Relaxed point defects in In4AsP3 (P-43m)

Each is one defect in a periodic cell, named by the atoms that it adds and removes. Nearby atoms may have rearranged, and its site needn't be the most stable one. Unless it was free, the lattice is the bulk crystal's, which may come from another functional.

One As vacancy (As11In48P36, charge +3), relaxed in r2SCAN+rVV10:
95
Lattice="5.934 11.8681 5.934 5.934 5.934 -11.8681 -5.934 11.8681 -5.934" pbc="T T T"
P 0.043 14.83 -14.823
In 1.501 16.312 -13.317
P -2.952 14.842 -11.873
P 2.975 14.837 -11.861
P 2.971 20.764 -11.865
P 2.957 8.914 -11.825
As 0.021 11.883 -11.847
As 0.005 17.801 -11.827
In 4.444 10.419 -10.372
In 7.409 19.326 -10.389
In 4.419 22.223 -10.352
In 1.527 13.394 -10.342
In -1.508 16.29 -10.344
In 4.419 16.304 -10.348
In 1.518 19.323 -10.342
P 2.959 5.975 -8.888
P -0.001 8.909 -8.89
P 5.896 8.912 -8.888
P -2.952 11.91 -8.91
P 2.976 11.871 -8.896
P 0.01 14.844 -8.892
P 5.931 14.838 -8.903
P 2.967 17.807 -8.896
P 0.006 20.776 -8.901
P 5.932 20.766 -8.897
P 2.971 23.744 -8.908
In 1.517 22.23 -7.457
In 7.417 22.249 -7.456
In 4.444 7.429 -7.382
In 1.531 10.356 -7.447
In 7.46 10.38 -7.413
In -1.442 13.365 -7.43
In 4.422 13.394 -7.44
In 1.523 16.302 -7.436
In 7.376 16.315 -7.428
In 4.407 19.324 -7.444
In 4.419 25.218 -7.427
P -2.95 14.847 -5.976
P 8.885 14.826 -5.978
As 0.022 5.945 -5.914
P -2.947 8.891 -5.892
P 2.979 8.907 -5.929
As 0.046 11.867 -5.934
As 5.918 11.866 -5.947
P 2.969 14.841 -5.93
As -0.009 17.803 -5.949
As 5.894 17.811 -5.928
P 2.958 20.778 -5.927
In 4.444 22.218 -4.451
In 1.531 7.458 -4.412
In -1.44 10.376 -4.438
In 4.432 10.365 -4.415
In 7.413 13.35 -4.424
In 1.529 13.387 -4.419
In -1.477 16.317 -4.412
In 4.411 16.295 -4.417
In 1.51 19.289 -4.45
In 7.384 19.299 -4.436
In -4.156 13.636 -4.162
In 10.106 16.042 -4.179
P 0.046 2.98 -2.981
P -2.956 5.934 -2.958
P 2.978 5.938 -2.962
P 0.014 8.902 -2.962
P 2.974 11.872 -2.968
P 0.005 14.83 -2.967
P 5.938 14.842 -2.975
P 2.96 17.809 -2.962
P -0.044 20.765 -2.976
P -2.941 11.825 -2.948
In 1.764 21.976 -1.76
In 1.5 4.485 -1.497
In -1.508 7.464 -1.513
In 4.432 7.461 -1.513
In 1.525 10.369 -1.513
In -1.473 13.393 -1.478
In 4.421 13.389 -1.526
In 1.514 16.289 -1.515
In 7.419 16.281 -1.492
In -1.495 19.257 -1.495
In 4.448 19.281 -1.52
As 0.006 5.973 0.001
P 2.97 8.903 -0.002
As 0.002 11.844 0.001
As 5.94 11.877 -0.039
P 2.968 14.83 0
As 0.002 17.771 0.002
In 4.441 10.382 1.445
In 7.436 13.365 1.446
In 1.518 7.465 1.516
In 4.411 16.312 1.48
In 1.497 19.258 1.494
P 2.947 11.826 2.949
P 2.961 5.931 2.961
In 4.16 13.637 4.157
